Relaxed structures from a DFT study of a Si dangling bond (backed by two O and one Si) near the interface of SiO2 on Si(111)

They can include metastable forms and reference structures, such as a clean host or a free molecule. Learned potentials proposed many of the starting structures, and made any amorphous part.

A reaction's end (H7O85Si182, charge +1), relaxed in r2SCAN:
274
Lattice="11.5491 0 0 0 13.3358 0 -0.2515 0.7446 30.4363" pbc="T T T"
Si 7.612 0.203 0.641
Si 9.534 3.628 0.557
Si 11.436 0.286 0.682
Si 1.95 3.456 0.73
Si 0.025 6.903 0.728
Si 3.747 6.934 0.731
Si 1.849 10.278 0.706
Si 5.603 10.338 0.68
Si 9.584 10.266 0.66
Si 3.776 0.393 0.768
Si 5.667 3.602 0.806
Si 7.607 6.856 0.835
Si 7.586 9.171 1.334
Si 7.639 2.465 1.385
Si 11.453 2.511 1.429
Si 1.845 12.523 1.421
Si 1.89 5.72 1.48
Si 9.601 5.811 1.473
Si 11.488 9.141 1.476
Si 3.748 9.157 1.507
Si 5.67 12.528 1.493
Si 9.54 12.475 1.469
Si 5.652 5.818 1.572
Si 3.814 2.503 1.741
Si 7.614 9.162 3.739
Si 7.641 2.474 3.777
Si 11.468 2.497 3.808
Si 1.869 5.778 3.844
Si 9.581 5.807 3.83
Si 11.474 9.146 3.828
Si 1.845 12.501 3.799
Si 5.688 12.502 3.848
Si 9.546 12.483 3.824
Si 5.681 5.823 3.904
Si 3.771 9.156 3.854
Si 3.788 2.49 4.031
Si 1.821 1.366 4.649
Si 9.551 1.372 4.602
Si 7.637 4.7 4.591
Si 11.484 4.698 4.638
Si 1.846 8.02 4.604
Si 9.53 8.046 4.583
Si 5.708 8.062 4.619
Si 3.757 11.387 4.622
Si 7.616 11.366 4.592
Si 11.475 11.376 4.6
Si 5.738 1.37 4.665
Si 3.774 4.722 4.719
Si 1.832 1.361 7.008
Si 5.726 1.365 7.011
Si 9.551 1.372 6.966
Si 3.779 4.716 7.047
Si 7.639 4.708 6.954
Si 11.484 4.705 6.988
Si 1.853 8.032 6.96
Si 9.543 8.044 6.957
Si 5.711 8.057 6.977
Si 3.768 11.381 6.985
Si 7.628 11.365 6.957
Si 11.473 11.374 6.961
Si 9.552 3.595 7.749
Si 11.474 6.936 7.75
Si 1.837 10.254 7.749
Si 7.64 0.242 7.767
Si 11.454 0.248 7.782
Si 3.777 0.266 7.781
Si 1.846 3.59 7.783
Si 5.724 3.598 7.761
Si 3.781 6.947 7.77
Si 7.624 6.93 7.762
Si 5.7 10.275 7.765
Si 9.551 10.263 7.759
Si 3.781 0.265 10.149
Si 1.853 3.594 10.13
Si 5.734 3.598 10.107
Si 9.556 3.601 10.1
Si -0.06 6.938 10.111
Si 3.785 6.937 10.118
Si 7.627 6.937 10.13
Si 1.834 10.248 10.108
Si 5.707 10.271 10.125
Si 9.557 10.267 10.128
Si 7.634 13.578 10.12
Si 11.453 13.581 10.142
Si -0.085 2.481 10.887
Si 3.801 2.514 10.886
Si 7.649 2.466 10.885
Si 1.864 5.819 10.904
Si 5.696 5.809 10.908
Si 9.565 5.829 10.879
Si -0.086 9.143 10.942
Si 3.769 9.159 10.881
Si 7.634 9.166 10.917
Si 1.84 12.466 10.891
Si 5.709 12.483 10.935
Si 9.528 12.477 10.961
Si -0.079 2.483 13.233
Si 3.827 2.54 13.235
Si 7.666 2.463 13.233
Si 9.579 5.839 13.227
Si 3.767 9.156 13.223
Si 1.835 12.449 13.242
Si 1.881 5.823 13.267
Si 5.701 5.804 13.269
Si -0.097 9.133 13.321
Si 7.641 9.172 13.281
Si 5.71 12.482 13.304
Si 9.504 12.483 13.338
Si 1.894 1.382 13.86
Si 7.669 4.694 13.942
Si 5.723 1.399 14.021
Si -0.054 4.707 14.002
Si 5.699 8.049 13.959
Si 3.769 11.358 14.037
Si 9.572 1.384 14.115
Si 1.869 8.039 14.054
Si 9.511 8.017 14.132
Si 11.431 11.371 14.07
Si 3.775 4.732 14.162
Si 7.592 11.355 14.203
Si 1.939 1.319 16.157
Si 7.697 4.664 16.259
Si 5.699 8.045 16.278
Si 5.723 1.407 16.363
Si -0.053 4.728 16.355
Si 1.884 8.041 16.411
Si 3.739 11.332 16.386
Si 11.374 11.35 16.429
Si 9.594 1.407 16.51
Si 9.468 7.949 16.529
Si 3.812 4.759 16.615
Si 7.551 11.328 16.632
Si 1.833 3.498 17.012
Si 0.047 13.613 17.045
Si 1.763 10.273 17.12
Si 3.823 13.57 17.055
Si 5.813 3.626 17.167
Si 7.447 6.789 17.182
Si -0.043 6.939 17.168
Si 7.606 13.64 17.192
Si 9.61 3.668 17.253
Si 3.852 7.069 17.324
Si 5.559 10.154 17.302
Si 9.493 10.16 17.332
H 3.787 13.602 18.534
O 0.553 0.467 18.635
O 6.916 6.458 18.735
O 7.426 0.556 18.816
O 1.473 3.056 18.813
O 6.133 3.861 18.777
O 1.622 10.295 18.753
O 9.774 3.902 18.895
O 4.127 7.437 18.933
O 5.239 9.846 18.913
O 9.579 9.93 18.978
H 1.365 3.833 19.397
Si 0.131 6.815 19.493
Si 1.179 1.539 19.624
Si 6.555 5.159 19.667
H 1.145 5.759 19.849
Si 4.534 8.723 19.88
O 7.984 11.67 20.047
O 10.226 6.279 20.052
O 0.625 8.236 20.133
Si 9.516 4.814 20.228
Si 1.606 9.544 20.176
Si 8.027 13.274 20.166
O 2.573 1.109 20.264
Si 8.897 10.377 20.378
O 9.541 13.796 20.369
O 7.925 4.866 20.477
O 3.135 9.191 20.547
O 5.301 5.363 20.679
O 0.127 1.894 20.764
O 7.974 9.238 21.046
O 5.525 8.481 21.156
O 1.082 10.618 21.251
O 7.204 13.757 21.432
Si 10.612 0.886 21.491
O 4.79 1.409 21.55
O 10.177 4.157 21.529
O 10.02 10.747 21.458
Si 3.199 1.475 21.72
O -0.144 12.902 21.959
O 2.711 2.973 22.116
Si 6.706 9.17 22.057
Si -0.14 11.283 22.053
Si 5.191 5.517 22.292
Si 6.044 0.878 22.416
O 1.375 6.776 22.579
O 6.311 10.651 22.581
O 10 1.795 22.682
O 6.639 6.113 22.67
O 3.933 6.445 22.75
O 2.653 13.776 22.839
Si 10.44 3.359 22.901
H 0.592 7.19 22.95
O 5.122 4.107 23.081
O 0.439 3.405 23.261
O 5.557 12.994 23.323
O 6.631 2.021 23.374
Si 2.006 3.388 23.536
O 7.09 8.426 23.461
Si 2.551 6.341 23.614
O -0.024 10.847 23.584
Si 6.038 11.57 23.884
Si 7.015 6.907 24.015
O 9.711 4.061 24.135
O 2.465 4.806 24.084
Si 6.008 3.279 24.151
Si 2.281 0.696 24.413
O 8.419 6.356 24.632
O 2.39 2.287 24.65
O 0.753 13.614 24.668
O 7.236 4.077 24.795
O 4.821 11.027 24.788
O 7.338 11.755 24.843
O 2.295 10.869 24.93
H 9.871 13.069 24.861
O 5.782 6.613 25.047
O 2.365 7.162 25.001
Si 0.713 10.584 24.989
Si 8.645 4.795 25.076
O 0.565 9.024 25.314
O 3.316 13.228 25.349
O 5.046 2.836 25.366
Si 3.548 11.639 25.577
Si 11.111 13.071 25.633
Si 1.466 7.939 26.101
O 0.035 11.571 26.074
Si 7.544 11.983 26.441
O 9.088 4.681 26.622
Si 5.727 6.267 26.638
O 7.522 13.552 26.821
O 10.93 0.667 26.925
Si 5.092 3.247 26.933
O 8.946 11.302 26.885
O 5.804 4.703 27.028
O 0.345 7.122 26.962
O 7.035 7.037 27.146
O 2.475 8.599 27.183
O 6.365 11.259 27.245
O 3.759 11.419 27.167
O 4.354 6.792 27.272
O 3.626 3.318 27.577
O 5.911 2.122 27.738
O 8.477 2.43 27.79
O 10.929 3.175 27.805
O 10.633 9.373 27.787
O 1.556 1.776 27.903
Si 9.413 3.728 27.895
Si 7.308 1.353 27.953
Si -0.043 1.677 28.034
Si 3.762 8.083 28.023
O 4.906 9.217 28.029
Si 5.025 10.826 27.995
O 9.464 7.053 28.091
Si 10.906 7.785 28.074
Si 9.313 10.277 28.082
O 8.068 9.245 28.246
Si 7.966 7.633 28.289
Si 2.681 2.634 28.684
O 9.206 4.449 29.333
O 7.337 0.723 29.437
O 9.475 11.116 29.45
O 11.075 1.085 29.474
O 0.015 7.612 29.531
O 3.367 7.686 29.525
O 5.074 11.36 29.508
O 3.508 1.575 29.603
O 1.978 3.812 29.57
H 1.613 10.977 29.649
O 7.265 7.221 29.668
H 5.251 4.367 29.761

A reaction's end (H7O85Si182, charge +1), relaxed in r2SCAN:
274
Lattice="11.5491 0 0 0 13.3358 0 -0.2515 0.7446 30.4363" pbc="T T T"
Si 7.613 0.198 0.638
Si 9.536 3.622 0.556
Si 11.436 0.281 0.681
Si 1.956 3.449 0.721
Si 0.026 6.894 0.722
Si 3.746 6.93 0.724
Si 1.85 10.273 0.705
Si 5.604 10.328 0.684
Si 9.584 10.258 0.662
Si 3.779 0.387 0.762
Si 5.67 3.596 0.803
Si 7.609 6.849 0.836
Si 7.588 9.163 1.338
Si 7.641 2.459 1.384
Si 11.457 2.506 1.423
Si 1.848 12.519 1.418
Si 1.892 5.713 1.475
Si 9.603 5.805 1.474
Si 3.748 9.149 1.509
Si 11.49 9.133 1.473
Si 5.672 12.521 1.489
Si 9.541 12.469 1.468
Si 5.651 5.813 1.567
Si 3.817 2.496 1.737
Si 7.616 9.156 3.742
Si 7.643 2.47 3.776
Si 11.471 2.493 3.805
Si 1.871 5.772 3.84
Si 9.583 5.802 3.83
Si 11.476 9.14 3.826
Si 1.847 12.497 3.796
Si 5.69 12.497 3.846
Si 9.547 12.478 3.822
Si 5.681 5.818 3.901
Si 3.772 9.15 3.855
Si 3.79 2.485 4.028
Si 1.823 1.361 4.648
Si 9.554 1.368 4.599
Si 7.638 4.695 4.589
Si 11.487 4.693 4.637
Si 1.848 8.013 4.602
Si 9.533 8.041 4.585
Si 5.71 8.056 4.62
Si 3.759 11.382 4.621
Si 7.618 11.361 4.592
Si 11.477 11.371 4.598
Si 5.741 1.365 4.664
Si 3.776 4.716 4.718
Si 1.835 1.359 7.009
Si 5.729 1.361 7.01
Si 9.555 1.368 6.964
Si 3.782 4.711 7.046
Si 7.641 4.705 6.953
Si 11.487 4.701 6.988
Si 1.856 8.027 6.958
Si 9.547 8.04 6.96
Si 5.714 8.052 6.979
Si 3.771 11.378 6.984
Si 7.631 11.361 6.958
Si 11.476 11.372 6.96
Si 9.553 3.591 7.747
Si 1.84 10.249 7.744
Si 7.644 0.239 7.767
Si 11.457 0.245 7.783
Si 3.78 0.262 7.782
Si 1.848 3.587 7.786
Si 5.727 3.594 7.762
Si 3.783 6.942 7.771
Si 7.627 6.927 7.764
Si 11.478 6.931 7.751
Si 5.703 10.271 7.766
Si 9.555 10.26 7.76
Si 1.856 3.592 10.135
Si 5.737 3.594 10.108
Si 9.558 3.597 10.098
Si -0.055 6.934 10.114
Si 3.788 6.933 10.12
Si 7.63 6.933 10.133
Si 1.838 10.245 10.101
Si 5.709 10.27 10.126
Si 9.561 10.268 10.13
Si 7.638 13.576 10.121
Si 11.456 13.581 10.145
Si 3.784 0.263 10.152
Si -0.085 2.483 10.893
Si 3.805 2.513 10.891
Si 7.652 2.463 10.888
Si 1.869 5.817 10.911
Si 5.698 5.806 10.911
Si 9.569 5.824 10.877
Si -0.081 9.142 10.939
Si 3.771 9.156 10.881
Si 7.637 9.164 10.915
Si 1.842 12.459 10.887
Si 5.713 12.483 10.938
Si 9.532 12.477 10.966
Si -0.076 2.482 13.24
Si 3.824 2.539 13.24
Si 7.67 2.458 13.238
Si 9.587 5.826 13.224
Si 3.773 9.159 13.224
Si 1.836 12.445 13.235
Si 1.891 5.817 13.276
Si 5.696 5.796 13.273
Si -0.088 9.14 13.32
Si 7.639 9.176 13.281
Si 5.715 12.485 13.307
Si 9.508 12.488 13.345
Si 1.894 1.37 13.855
Si 7.67 4.692 13.936
Si 5.723 1.402 14.028
Si -0.046 4.708 14.019
Si 5.701 8.043 13.958
Si 3.773 11.362 14.035
Si 9.576 1.388 14.133
Si 1.873 8.037 14.053
Si 9.518 8.011 14.102
Si -0.116 11.375 14.078
Si 3.779 4.725 14.188
Si 7.597 11.356 14.21
Si 1.934 1.336 16.14
Si 7.695 4.657 16.252
Si 5.7 8.051 16.277
Si 5.72 1.411 16.37
Si -0.012 4.672 16.374
Si 1.928 8.067 16.416
Si 3.754 11.353 16.384
Si 11.375 11.37 16.441
Si 9.606 1.407 16.532
Si 9.447 7.961 16.496
Si 3.786 4.73 16.64
Si 7.556 11.336 16.645
Si -0.027 6.933 17.058
Si 1.775 10.302 17.11
Si 0.07 13.628 17.093
Si 3.807 13.589 17.056
Si 1.836 3.441 17.167
Si 5.812 3.634 17.173
Si 7.444 6.781 17.167
Si 7.605 13.652 17.203
Si 9.611 3.681 17.251
Si 3.873 7.043 17.33
Si 5.56 10.16 17.301
Si 9.5 10.157 17.328
H 3.762 13.62 18.536
O 0.547 0.466 18.674
O 6.943 6.468 18.734
O 1.637 10.326 18.75
O 7.405 0.557 18.826
O 1.526 3.017 18.754
O 6.171 3.869 18.779
O 9.766 3.966 18.89
O 4.14 7.431 18.94
O 5.23 9.852 18.914
O 9.584 9.842 18.976
Si -0.146 7.14 19.353
Si 1.202 1.647 19.572
Si 6.57 5.171 19.666
H 1.363 5.547 19.766
Si 4.543 8.721 19.879
O 8.05 11.671 19.997
O 10.231 6.334 20.082
O 0.588 8.316 20.144
Si 9.52 4.826 20.239
Si 1.635 9.623 20.183
Si 8.035 13.276 20.165
O 2.546 1.109 20.284
O 9.525 0.511 20.37
Si 8.922 10.368 20.369
O 7.937 4.903 20.5
H 1.424 5.869 20.453
O 3.131 9.172 20.547
O 0.131 1.94 20.739
O 5.316 5.381 20.672
O 7.985 9.258 21.066
O 5.532 8.496 21.157
O 1.128 10.682 21.266
O 10.074 10.727 21.42
O 7.187 13.675 21.444
Si 10.633 0.937 21.459
O 4.785 1.377 21.543
O 10.215 4.232 21.54
Si 3.188 1.464 21.716
O -0.169 12.934 21.957
Si 6.707 9.188 22.067
Si -0.126 11.325 22.053
O 2.751 2.964 22.161
Si 5.205 5.524 22.285
Si 6.037 0.859 22.412
O 1.389 6.688 22.541
O 6.299 10.667 22.583
O 10.022 1.844 22.663
O 6.645 6.136 22.667
O 3.937 6.446 22.739
Si 10.475 3.394 22.899
H 0.551 6.983 22.906
O 2.656 13.771 22.856
O 5.147 4.115 23.07
O 6.648 2.023 23.334
O 0.468 3.458 23.272
O 5.551 13.008 23.365
O 7.087 8.443 23.472
Si 2.033 3.382 23.562
Si 2.566 6.315 23.613
O -0.022 10.864 23.577
Si 6.03 11.574 23.898
Si 7.013 6.92 24.02
Si 6.027 3.271 24.13
O 9.733 4.097 24.128
O 2.517 4.793 24.125
Si 2.276 0.689 24.423
O 8.414 6.365 24.64
O 2.372 2.277 24.685
O 0.745 13.604 24.666
O 7.253 4.069 24.78
O 4.813 11.02 24.797
O 7.337 11.739 24.85
O 2.289 10.859 24.938
H 9.859 13.072 24.862
O 5.776 6.617 25.043
O 2.337 7.176 24.965
Si 0.703 10.59 24.988
Si 8.652 4.801 25.073
O 5.063 2.818 25.34
O 0.545 9.03 25.311
O 3.302 13.219 25.369
Si 3.54 11.631 25.587
Si 11.101 13.072 25.632
Si 1.452 7.942 26.086
O 0.021 11.571 26.074
Si 7.544 11.974 26.445
O 9.09 4.679 26.62
Si 5.719 6.257 26.633
O 7.53 13.544 26.82
O 10.924 0.668 26.925
Si 5.092 3.231 26.909
O 8.945 11.292 26.887
O 5.797 4.69 27.005
O 0.339 7.118 26.95
O 7.026 7.022 27.15
O 2.473 8.589 27.165
O 3.754 11.406 27.176
O 4.343 6.777 27.265
O 6.362 11.257 27.251
O 3.626 3.297 27.555
O 5.913 2.112 27.722
O 8.477 2.428 27.786
O 10.93 3.174 27.808
O 10.631 9.364 27.791
Si 7.31 1.348 27.947
O 1.554 1.767 27.907
Si 9.413 3.725 27.893
Si -0.046 1.673 28.035
Si 3.755 8.074 28.012
O 4.905 9.203 28.014
Si 5.023 10.812 27.996
O 9.461 7.045 28.082
Si 10.902 7.774 28.069
Si 9.311 10.267 28.084
O 8.065 9.235 28.241
Si 7.962 7.622 28.287
Si 2.687 2.626 28.675
O 9.204 4.446 29.331
O 7.335 0.722 29.434
O 11.069 1.08 29.473
O 0.013 7.595 29.525
O 3.361 7.687 29.517
O 9.469 11.106 29.451
O 5.072 11.337 29.512
O 3.515 1.57 29.597
O 1.992 3.81 29.561
H 1.617 10.97 29.649
O 7.268 7.213 29.669
H 5.255 4.358 29.757

A reaction's end (H7O85Si182, charge +1), relaxed in r2SCAN:
274
Lattice="11.5491 0 0 0 13.3358 0 -0.2515 0.7446 30.4363" pbc="T T T"
Si 7.599 0.206 0.638
Si 9.538 3.629 0.557
Si 11.431 0.287 0.679
Si 1.954 3.454 0.723
Si 0.025 6.897 0.728
Si 3.749 6.933 0.729
Si 1.849 10.274 0.706
Si 5.604 10.334 0.689
Si 9.584 10.261 0.665
Si 3.774 0.391 0.758
Si 5.668 3.598 0.802
Si 7.609 6.849 0.828
Si 7.587 9.164 1.335
Si 7.641 2.465 1.383
Si 11.456 2.51 1.427
Si 1.843 12.521 1.414
Si 1.892 5.717 1.478
Si 9.602 5.809 1.477
Si 11.488 9.136 1.477
Si 3.747 9.153 1.511
Si 5.664 12.525 1.497
Si 9.533 12.475 1.461
Si 5.653 5.814 1.567
Si 3.814 2.498 1.736
Si 7.613 9.154 3.741
Si 7.641 2.47 3.776
Si 11.468 2.492 3.807
Si 1.87 5.771 3.842
Si 9.58 5.802 3.833
Si 11.474 9.139 3.829
Si 1.843 12.496 3.794
Si 9.542 12.478 3.818
Si 5.681 5.817 3.901
Si 3.769 9.149 3.857
Si 5.685 12.497 3.851
Si 3.788 2.484 4.028
Si 1.82 1.36 4.648
Si 9.55 1.367 4.599
Si 7.636 4.694 4.592
Si 11.484 4.692 4.639
Si 1.845 8.012 4.604
Si 9.53 8.04 4.587
Si 5.707 8.055 4.621
Si 3.754 11.38 4.623
Si 7.615 11.359 4.592
Si 11.472 11.371 4.596
Si 5.738 1.365 4.665
Si 3.774 4.715 4.718
Si 1.83 1.354 7.008
Si 5.725 1.357 7.01
Si 9.55 1.364 6.964
Si 3.778 4.707 7.046
Si 7.637 4.701 6.954
Si 11.483 4.697 6.989
Si 1.851 8.021 6.961
Si 5.71 8.047 6.98
Si 9.543 8.036 6.962
Si 3.766 11.372 6.986
Si 7.627 11.355 6.959
Si 11.47 11.366 6.959
Si 9.549 3.587 7.748
Si 1.835 10.243 7.746
Si 7.64 0.234 7.766
Si 11.452 0.24 7.781
Si 3.776 0.258 7.78
Si 1.845 3.582 7.786
Si 5.723 3.589 7.763
Si 3.779 6.936 7.773
Si 7.623 6.922 7.766
Si 11.473 6.926 7.754
Si 5.698 10.266 7.767
Si 9.55 10.254 7.764
Si 3.778 0.254 10.149
Si 1.85 3.584 10.135
Si 5.733 3.586 10.108
Si 9.553 3.59 10.099
Si -0.061 6.925 10.117
Si 3.782 6.924 10.122
Si 7.626 6.924 10.135
Si 1.832 10.235 10.103
Si 5.704 10.262 10.128
Si 9.556 10.256 10.136
Si 7.633 13.568 10.119
Si 11.45 13.573 10.141
Si -0.09 2.472 10.89
Si 3.8 2.503 10.888
Si 7.647 2.454 10.887
Si 1.862 5.808 10.915
Si 5.694 5.798 10.91
Si 9.563 5.816 10.884
Si -0.084 9.13 10.947
Si 3.766 9.146 10.882
Si 7.63 9.153 10.921
Si 1.836 12.451 10.882
Si 5.708 12.475 10.935
Si 9.526 12.467 10.964
Si 7.666 2.446 13.237
Si -0.083 2.471 13.235
Si 3.817 2.518 13.236
Si 9.583 5.818 13.233
Si 3.763 9.146 13.226
Si 1.827 12.434 13.228
Si 1.874 5.803 13.282
Si 5.694 5.782 13.273
Si -0.095 9.123 13.329
Si 7.639 9.159 13.288
Si 5.709 12.475 13.305
Si 9.503 12.475 13.341
Si 1.883 1.357 13.854
Si 7.666 4.678 13.939
Si 5.719 1.391 14.03
Si -0.058 4.688 14.032
Si 5.691 8.029 13.957
Si 3.764 11.353 14.024
Si 9.572 1.374 14.128
Si 1.872 8.022 14.066
Si 9.514 8 14.126
Si 11.429 11.361 14.075
Si 3.771 4.709 14.168
Si 7.589 11.345 14.203
Si 1.924 1.329 16.138
Si 7.702 4.643 16.255
Si 5.714 8.036 16.284
Si 5.716 1.396 16.375
Si -0.026 4.698 16.382
Si 1.859 8.044 16.438
Si 3.731 11.347 16.37
Si 11.368 11.357 16.435
Si 9.603 1.395 16.525
Si 9.486 7.946 16.518
Si 3.773 4.67 16.621
Si 7.555 11.327 16.635
Si 1.764 10.288 17.119
Si 0.063 13.612 17.09
Si 3.796 13.58 17.054
Si 1.795 3.43 17.169
Si 5.817 3.62 17.174
Si 7.479 6.778 17.156
Si -0.051 6.908 17.19
Si 3.841 6.993 17.206
Si 7.606 13.641 17.202
Si 9.615 3.663 17.263
Si 9.495 10.15 17.33
Si 5.547 10.16 17.26
H 3.751 13.603 18.534
O 6.951 6.462 18.723
O 0.534 13.782 18.672
O 7.418 0.548 18.826
O 1.52 2.99 18.751
O 6.138 3.872 18.794
O 1.647 10.332 18.755
O 9.714 3.907 18.905
O 5.183 9.825 18.878
O 4.207 7.344 19.05
O 9.572 9.907 18.976
Si 0.135 6.832 19.518
Si 1.189 1.626 19.573
H 4.417 6.541 19.608
Si 6.607 5.164 19.652
H 1.189 5.862 19.907
Si 4.546 8.815 19.952
O 7.996 11.663 20.042
O 10.225 6.283 20.06
O 0.563 8.302 20.123
Si 9.526 4.816 20.244
Si 1.568 9.579 20.17
Si 8.03 13.27 20.175
O 2.532 1.083 20.284
Si 8.918 10.38 20.378
O 9.533 13.8 20.382
O 7.925 4.883 20.521
O 3.098 9.157 20.531
O 5.292 5.498 20.612
O 0.12 1.922 20.74
O 7.99 9.252 21.072
O 5.527 8.557 21.204
O 1.112 10.657 21.262
O 10.051 10.749 21.444
O 7.189 13.718 21.442
Si 10.637 0.91 21.468
O 4.773 1.376 21.533
O 10.162 4.173 21.555
Si 3.176 1.453 21.711
O -0.141 12.922 21.966
O 2.74 2.956 22.145
Si 6.744 9.218 22.104
Si -0.125 11.312 22.057
Si 5.186 5.576 22.266
Si 6.03 0.879 22.407
O 6.623 6.193 22.635
O 1.355 6.793 22.594
O 6.333 10.696 22.604
O 10.024 1.798 22.683
O 3.909 6.478 22.707
Si 10.456 3.358 22.908
O 2.66 13.768 22.864
O 5.155 4.143 22.993
H 0.563 7.173 22.98
O 6.623 2.048 23.331
O 0.452 3.444 23.269
O 5.559 13.028 23.369
Si 2.018 3.387 23.54
O 7.109 8.461 23.501
Si 2.541 6.347 23.609
O -0.015 10.854 23.584
Si 6.045 11.604 23.915
Si 7.024 6.926 24.015
Si 6.003 3.31 24.099
O 2.503 4.81 24.07
O 9.719 4.043 24.153
Si 2.277 0.702 24.427
O 8.427 6.356 24.609
O 2.368 2.293 24.674
O 0.752 13.609 24.679
O 7.226 4.103 24.756
O 4.826 11.043 24.804
O 2.303 10.873 24.94
O 7.351 11.763 24.863
H 9.868 13.059 24.866
O 5.785 6.612 25.032
O 2.376 7.164 25.001
Si 0.719 10.588 24.99
Si 8.645 4.793 25.066
O 5.016 2.896 25.304
O 0.575 9.025 25.309
O 3.309 13.239 25.377
Si 3.548 11.65 25.593
Si 11.108 13.067 25.638
Si 1.476 7.943 26.1
O 0.035 11.566 26.079
Si 7.561 11.985 26.459
O 9.06 4.683 26.62
Si 5.73 6.268 26.628
O 7.557 13.553 26.832
O 10.923 0.662 26.931
Si 5.079 3.254 26.887
O 8.959 11.293 26.891
O 5.803 4.703 27.01
O 0.358 7.122 26.96
O 7.041 7.037 27.133
O 2.485 8.604 27.18
O 3.765 11.421 27.18
O 4.361 6.797 27.263
O 6.375 11.272 27.263
O 3.622 3.315 27.554
O 5.9 2.107 27.655
O 8.458 2.446 27.818
O 10.917 3.178 27.789
O 10.644 9.367 27.794
Si 7.295 1.36 27.944
O 1.549 1.782 27.902
Si 9.404 3.737 27.895
Si -0.051 1.682 28.03
Si 3.771 8.086 28.02
O 4.918 9.218 28.025
Si 5.032 10.828 28.004
O 9.471 7.048 28.073
Si 10.914 7.777 28.072
Si 9.324 10.269 28.087
O 8.077 9.238 28.245
Si 7.973 7.626 28.281
Si 2.683 2.637 28.672
O 9.217 4.464 29.333
O 7.284 0.741 29.433
O 11.067 1.098 29.472
O 0.015 7.596 29.531
O 3.376 7.687 29.521
O 9.479 11.109 29.454
O 5.074 11.353 29.518
O 3.513 1.579 29.592
O 1.988 3.818 29.562
H 1.614 10.967 29.649
O 7.274 7.211 29.66
H 5.255 4.358 29.756
